Relaxed structures: Imma BaAg2(011) on Cmcm CaAg(111)

5 cells of BaAg2(011) on 4 of CaAg(111), with [31-1] along [3-1-2]; the film is strained by +1.1% and −0.7% in the plane and +0.0% along its normal. The learned potential PET-MAD placed the film on the substrate, for up to three pairs of terminations. DFT then relaxed up to 6 Å on each side of the interface, with the rest of the substrate held and the rest of the film rigid, and the same atoms of each slab alone.

The interface (72 Ag, 20 Ba and 32 Ca atoms), relaxed in r2SCAN+rVV10:
124
Lattice="7.3032 6.0107 0 -9.309 12.0213 0 0 0 34.56" pbc="T T F"
Ag 3.152 2.892 6.746
Ag -1.502 8.902 6.746
Ag 4.477 8.902 6.746
Ag -0.178 14.913 6.746
Ca -2.872 6.047 6.865
Ca 3.107 6.047 6.865
Ca -7.527 12.058 6.865
Ca -1.548 12.058 6.865
Ca 0.168 3.577 7.446
Ca -4.487 9.587 7.446
Ca 1.492 9.587 7.446
Ca -3.162 15.598 7.446
Ag 0.122 6.758 7.614
Ag 6.1 6.758 7.614
Ag -4.533 12.769 7.614
Ag 1.446 12.769 7.614
Ag -1.468 5.327 9.524
Ag 4.511 5.327 9.524
Ag -6.122 11.338 9.524
Ag -0.143 11.338 9.524
Ca -1.516 8.499 9.736
Ca 4.463 8.499 9.736
Ca -6.171 14.51 9.736
Ca -0.192 14.51 9.736
Ca -4.477 6.033 10.347
Ca 1.501 6.033 10.347
Ca -9.132 12.044 10.347
Ca -3.153 12.044 10.347
Ag 0.141 3.192 10.558
Ag -4.513 9.202 10.558
Ag 1.466 9.202 10.558
Ag -3.189 15.213 10.558
Ag 5.875 7.742 12.377
Ag -0.082 7.767 12.433
Ag -4.79 13.736 12.409
Ag 1.221 13.755 12.43
Ca -1.448 4.923 12.66
Ca 4.484 4.897 12.657
Ca -6.162 10.9 12.656
Ca -0.171 10.931 12.679
Ca -1.846 14.485 13.243
Ca -3.13 8.444 13.326
Ca 2.859 8.445 13.328
Ca 1.505 2.465 13.354
Ag 2.809 11.614 13.433
Ag 1.466 5.626 13.508
Ag -3.181 11.622 13.516
Ag -1.881 17.628 13.507
Ca 5.831 7.509 15.336
Ag -4.734 10.129 15.392
Ag 1.323 10.218 15.386
Ca -4.942 13.281 15.432
Ag 0.015 4.252 15.538
Ca -0.074 7.546 15.498
Ca 1.188 13.353 15.522
Ag -3.435 16.212 15.498
Ca -2.988 4.984 16.087
Ca 2.998 4.992 16.187
Ag -1.839 13.981 16.173
Ca -7.821 10.821 16.271
Ca -1.813 10.939 16.339
Ag -3.055 7.981 16.46
Ag 1.561 2.152 16.656
Ag 3.001 8.17 16.722
Ag -0.447 13.532 18.526
Ag -6.651 12.412 18.632
Ba 0.12 5.67 18.741
Ag -1.495 8.688 18.66
Ba -4.932 9.535 18.718
Ba 1.273 10.563 18.692
Ba -3.818 14.389 18.749
Ag -2.661 3.723 18.801
Ba 6.433 6.954 18.79
Ag 3.699 5.084 19.125
Ag -3.27 6.503 19.145
Ag 1.978 2.946 19.482
Ag 2.946 7.68 19.566
Ag -2.027 11.356 19.569
Ag -0.908 16.19 19.575
Ag 0.507 8.23 20.93
Ag -4.559 11.922 20.942
Ag 1.633 13.078 20.869
Ag -0.478 3.406 20.999
Ag -3.427 16.675 21.064
Ag -0.945 6.045 22.018
Ag 5.228 7.277 21.978
Ba -2.727 8.922 21.959
Ag -6.132 9.697 21.963
Ba 3.514 10.21 21.972
Ag 0.08 10.881 21.952
Ba -7.856 12.586 22.002
Ba -1.607 13.766 21.997
Ag -5.068 14.518 21.986
Ba 2.415 5.343 22.086
Ba -0.564 3.481 24.4
Ba 5.679 4.683 24.4
Ba 0.495 8.29 24.4
Ba -4.689 11.896 24.4
Ba 1.555 13.098 24.4
Ag 2.838 2.772 24.509
Ag -2.346 6.379 24.509
Ag 3.897 7.581 24.509
Ag -7.531 9.985 24.509
Ag -1.287 11.187 24.509
Ag 2.332 5.401 25.498
Ag -2.852 9.007 25.498
Ag 3.392 10.209 25.498
Ag -8.036 12.614 25.498
Ag -1.793 13.816 25.498
Ag -0.154 5.913 26.803
Ag 6.09 7.115 26.803
Ag -5.338 9.52 26.803
Ag 0.906 10.722 26.803
Ag -4.278 14.328 26.803
Ag -1.795 3.749 27.414
Ag 4.449 4.951 27.414
Ag -0.735 8.557 27.414
Ag -5.919 12.164 27.414
Ag 0.324 13.366 27.414
Ba 1.657 3.027 27.849
Ba -3.527 6.633 27.849
Ba 2.717 7.836 27.849
Ba -2.467 11.442 27.849
Ba -1.408 16.25 27.849

The strained slab of Imma BaAg2(011) alone (40 Ag and 20 Ba atoms), relaxed in r2SCAN+rVV10:
60
Lattice="7.3032 6.0107 0 -9.309 12.0213 0 0 0 22.4" pbc="T T F"
Ba 0.213 5.812 6.586
Ba 6.457 7.015 6.582
Ba -4.972 9.423 6.586
Ba 1.272 10.621 6.585
Ba -3.916 14.229 6.58
Ag -2.581 3.889 7.015
Ag 3.662 5.091 7.019
Ag -1.52 8.697 7.019
Ag -6.706 12.304 7.019
Ag -0.462 13.504 7.01
Ag 2.028 2.927 7.624
Ag -3.163 6.536 7.609
Ag 3.086 7.737 7.618
Ag -2.099 11.342 7.617
Ag -1.04 16.149 7.608
Ag -0.453 3.445 8.925
Ag 0.612 8.254 8.927
Ag -4.575 11.861 8.926
Ag 1.666 13.062 8.924
Ag -3.511 16.669 8.926
Ag -0.947 6.071 9.94
Ag 5.289 7.272 9.932
Ag -6.136 9.676 9.935
Ag 0.11 10.877 9.937
Ag -5.083 14.485 9.933
Ba 2.448 5.356 10.033
Ba -2.736 8.959 10.031
Ba 3.511 10.166 10.029
Ba -7.921 12.563 10.033
Ba -1.674 13.766 10.029
Ba -0.578 3.471 12.371
Ba 5.666 4.674 12.371
Ba 0.482 8.28 12.371
Ba -4.702 11.886 12.371
Ba 1.541 13.088 12.371
Ag 2.824 2.763 12.48
Ag -2.36 6.369 12.48
Ag 3.884 7.571 12.48
Ag -7.544 9.975 12.48
Ag -1.3 11.177 12.48
Ag 2.319 5.391 13.469
Ag -2.865 8.998 13.469
Ag 3.378 10.2 13.469
Ag -8.05 12.604 13.469
Ag -1.806 13.806 13.469
Ag -0.167 5.903 14.774
Ag 6.077 7.106 14.774
Ag -5.351 9.51 14.774
Ag 0.893 10.712 14.774
Ag -4.292 14.318 14.774
Ag -1.808 3.739 15.385
Ag 4.436 4.941 15.385
Ag -0.748 8.548 15.385
Ag -5.933 12.154 15.385
Ag 0.311 13.356 15.385
Ba 1.644 3.017 15.819
Ba -3.54 6.623 15.819
Ba 2.704 7.826 15.819
Ba -2.481 11.432 15.819
Ba -1.421 16.241 15.819
